Relaxed structures: P42/mnm IrO2(100) on R-3 CaPtF6(12-32)

5 cells of IrO2(100) on 1 of CaPtF6(12-32), with [012] along [2-201]; the film is strained by +0.0% and −3.1% in the plane and +2.4% along its normal. The learned potential PET-MAD placed the film on the substrate, for up to three pairs of terminations. DFT then relaxed up to 6 Å on each side of the interface, with the rest of the substrate held and the rest of the film rigid, and the same atoms of each slab alone.

The interface (12 Ca, 72 F, 30 Ir, 60 O and 12 Pt atoms), relaxed in r2SCAN+rVV10:
186
Lattice="7.685 0 0 2.3397 8.9031 0 0 0 48" pbc="T T F"
F 2.44 6.225 6.75
F 7.499 6.769 7.565
F 9.304 8.85 7.579
Pt 9.299 7.024 8.266
F 3.867 0.51 8.394
Ca 5.672 7.256 8.77
F 3.431 7.234 8.955
F 1.224 1.139 9.093
F 2.972 3.144 9.11
F 1.569 5.308 9.179
Ca 6.758 1.123 9.697
F 8.409 7.9 9.796
Pt 2.967 1.415 9.89
F 7.036 3.335 10.116
F 6.673 6.039 10.264
F 4.742 1.658 10.626
F 4.544 4.574 10.591
F 5.281 8.496 10.728
Ca 2.381 4.566 11.217
F 2.088 2.293 11.362
Pt 6.286 4.558 11.438
F 7.492 0.6 11.784
F 2.671 6.781 11.767
F 8.046 4.637 12.238
F 7.756 7.787 12.269
F 5.89 3.074 12.606
F 5.535 5.806 12.711
Ca 5.681 8.025 13.017
Pt 9.524 8.025 13.017
F 3.655 1.333 13.373
F 3.154 4.081 13.449
F 1.092 2.356 13.808
F 3.588 8.239 13.846
F 9.21 6.514 14.205
F 6.369 0.359 14.282
Pt 2.841 2.57 14.637
Ca 6.683 2.57 14.637
F 6.997 4.782 14.992
F 6.496 7.53 15.069
F 4.433 5.804 15.427
F 4.59 2.784 15.466
F 2.527 1.059 15.824
F 2.026 3.807 15.901
Ca 2.34 6.019 16.256
Pt 6.182 6.019 16.256
F 2.654 8.23 16.611
F 7.498 2.075 16.688
F 5.435 0.35 17.047
F 7.931 6.233 17.085
F 5.869 4.508 17.444
F 5.367 7.255 17.52
Ca 3.342 0.564 17.875
Pt 7.184 0.564 17.875
F 3.655 2.776 18.231
F 3.154 5.524 18.307
F 1.248 0.778 18.704
F 1.092 3.798 18.666
F 6.369 1.801 19.14
F 9.21 7.956 19.063
Pt 2.841 4.012 19.495
Ca 6.683 4.012 19.495
F 6.997 6.224 19.85
F 4.156 0.069 19.927
F 4.59 4.227 20.324
F 4.433 7.247 20.285
F 2.527 2.501 20.682
F 2.026 5.249 20.759
Pt 6.169 7.463 21.079
F 0.279 0.853 21.169
Ca 2.382 7.491 21.212
F 7.073 3.588 21.763
F 7.939 7.567 21.885
F 5.372 1.432 22.002
F 5.752 5.952 22.215
F 5.281 8.705 22.255
Pt 7.161 1.83 22.635
Ca 3.386 2.037 22.897
F 3.516 4.295 23.011
F 1.215 2.313 23.285
F 7.358 0.111 23.5
Ca 6.75 5.031 23.962
F 6.32 2.797 24.096
F 2.619 6.663 24.108
F 6.939 7.251 24.386
F 2.766 0.664 24.555
F 8.796 4.632 24.623
Pt 3.036 4.874 24.869
F 3.399 3.016 25.221
F 4.947 5.096 25.183
F 5.515 0.51 25.392
Pt 6.177 8.465 25.726
F 4.429 7.6 25.771
Ca 9.778 8.099 25.758
F 2.564 5.796 26.772
F 7.618 7.555 26.955
F 3.062 0.647 27.192
O 5.547 1.692 27.782
O 2.87 3.309 27.822
O 2.737 8.754 27.773
O 7.853 5.011 27.858
O 5.279 6.78 27.949
Ir 1.988 4.863 28.597
Ir 7.211 1.355 28.719
Ir 4.594 3.104 28.697
Ir 7.053 6.609 28.683
Ir 4.504 8.446 28.686
O 8.894 6.51 29.447
O 1.361 1.201 29.491
O 6.414 2.974 29.541
O 3.806 4.749 29.469
O 6.299 8.274 29.508
O 6.494 0.295 30.144
O 3.735 7.403 30.11
O 3.906 2.094 30.174
O 1.309 3.892 30.15
O 6.376 5.641 30.186
Ir 4.543 5.784 30.948
Ir 9.628 7.551 30.927
Ir 4.684 0.439 30.958
Ir 2.083 2.241 30.957
Ir 7.169 4.017 30.974
O 2.887 0.623 31.802
O 7.979 2.405 31.806
O 5.368 4.189 31.812
O 2.755 5.962 31.794
O 7.839 7.735 31.795
O 5.432 1.511 32.411
O 2.83 3.297 32.419
O 7.911 5.078 32.422
O 5.294 6.85 32.412
O 2.688 8.627 32.398
Ir 7.223 1.33 33.253
Ir 4.617 3.114 33.258
Ir 2.013 4.897 33.259
Ir 7.089 6.675 33.257
Ir 4.48 8.454 33.253
O 1.325 1.147 34.11
O 6.404 2.928 34.11
O 3.797 4.708 34.11
O 8.876 6.489 34.11
O 6.27 8.269 34.11
O 6.47 0.258 34.694
O 3.863 2.038 34.694
O 1.257 3.819 34.694
O 6.336 5.599 34.694
O 3.73 7.38 34.694
Ir 4.681 0.447 35.547
Ir 2.075 2.227 35.547
Ir 7.154 4.008 35.547
Ir 4.548 5.788 35.547
Ir 9.627 7.569 35.547
O 2.887 0.623 36.398
O 7.966 2.403 36.398
O 5.36 4.184 36.398
O 2.754 5.965 36.398
O 7.833 7.745 36.398
O 5.425 1.511 37.005
O 2.819 3.292 37.005
O 7.898 5.073 37.005
O 5.292 6.853 37.005
O 2.686 8.634 37.005
Ir 7.226 1.345 37.855
Ir 4.62 3.125 37.855
Ir 2.014 4.906 37.855
Ir 7.092 6.686 37.855
Ir 4.486 8.467 37.855
O 1.364 1.211 38.66
O 6.443 2.992 38.66
O 3.837 4.773 38.66
O 8.916 6.553 38.66
O 6.31 8.334 38.66
O 6.488 0.29 39.31
O 3.881 2.071 39.31
O 1.275 3.851 39.31
O 6.354 5.632 39.31
O 3.748 7.412 39.31
Ir 4.66 0.416 40.157
Ir 2.054 2.196 40.157
Ir 7.133 3.977 40.157
Ir 4.527 5.758 40.157
Ir 9.606 7.538 40.157
O 3.042 0.849 41.147
O 8.121 2.629 41.147
O 5.515 4.41 41.147
O 2.909 6.191 41.147
O 7.988 7.971 41.147

The strained slab of P42/mnm IrO2(100) alone (30 Ir and 60 O atoms), relaxed in r2SCAN+rVV10:
90
Lattice="7.685 0 0 2.3397 8.9031 0 0 0 26.88" pbc="T T F"
O 5.523 1.625 6.796
O 2.917 3.406 6.796
O 7.995 5.186 6.796
O 5.389 6.967 6.796
O 2.783 8.748 6.796
Ir 7.221 1.312 7.699
Ir 4.615 3.093 7.699
Ir 2.009 4.874 7.699
Ir 7.088 6.654 7.699
Ir 4.482 8.435 7.699
O 1.369 1.195 8.515
O 6.448 2.976 8.514
O 3.842 4.756 8.515
O 8.921 6.537 8.514
O 6.315 8.318 8.515
O 6.534 0.334 9.221
O 3.928 2.114 9.221
O 1.322 3.895 9.221
O 6.4 5.676 9.221
O 3.795 7.456 9.221
Ir 4.697 0.444 9.99
Ir 2.091 2.225 9.99
Ir 7.17 4.005 9.99
Ir 4.564 5.786 9.99
Ir 9.643 7.567 9.99
O 2.899 0.613 10.836
O 7.978 2.394 10.837
O 5.372 4.174 10.836
O 2.766 5.955 10.836
O 7.845 7.736 10.837
O 5.44 1.509 11.457
O 2.834 3.289 11.457
O 7.913 5.07 11.457
O 5.307 6.85 11.457
O 2.701 8.631 11.457
Ir 7.232 1.332 12.296
Ir 4.626 3.113 12.296
Ir 2.02 4.893 12.296
Ir 7.099 6.674 12.296
Ir 4.493 8.455 12.296
O 1.334 1.147 13.15
O 6.413 2.927 13.15
O 3.807 4.708 13.15
O 8.886 6.489 13.15
O 6.28 8.269 13.15
O 6.479 0.257 13.733
O 3.873 2.038 13.733
O 1.267 3.819 13.733
O 6.346 5.599 13.733
O 3.74 7.38 13.733
Ir 4.691 0.446 14.587
Ir 2.085 2.227 14.587
Ir 7.163 4.008 14.587
Ir 4.557 5.788 14.587
Ir 9.636 7.569 14.587
O 2.896 0.623 15.437
O 7.975 2.403 15.437
O 5.369 4.184 15.437
O 2.763 5.964 15.437
O 7.842 7.745 15.437
O 5.435 1.511 16.044
O 2.829 3.292 16.044
O 7.908 5.073 16.044
O 5.302 6.853 16.044
O 2.696 8.634 16.044
Ir 7.235 1.344 16.894
Ir 4.629 3.125 16.894
Ir 2.023 4.906 16.894
Ir 7.102 6.686 16.894
Ir 4.496 8.467 16.894
O 1.373 1.211 17.699
O 6.452 2.992 17.699
O 3.846 4.772 17.699
O 8.925 6.553 17.699
O 6.319 8.334 17.699
O 6.497 0.29 18.349
O 3.891 2.07 18.349
O 1.285 3.851 18.349
O 6.364 5.632 18.349
O 3.758 7.412 18.349
Ir 4.669 0.415 19.196
Ir 2.063 2.196 19.196
Ir 7.142 3.977 19.196
Ir 4.536 5.757 19.196
Ir 9.615 7.538 19.196
O 3.052 0.848 20.186
O 8.131 2.629 20.186
O 5.525 4.41 20.186
O 2.919 6.19 20.186
O 7.997 7.971 20.186
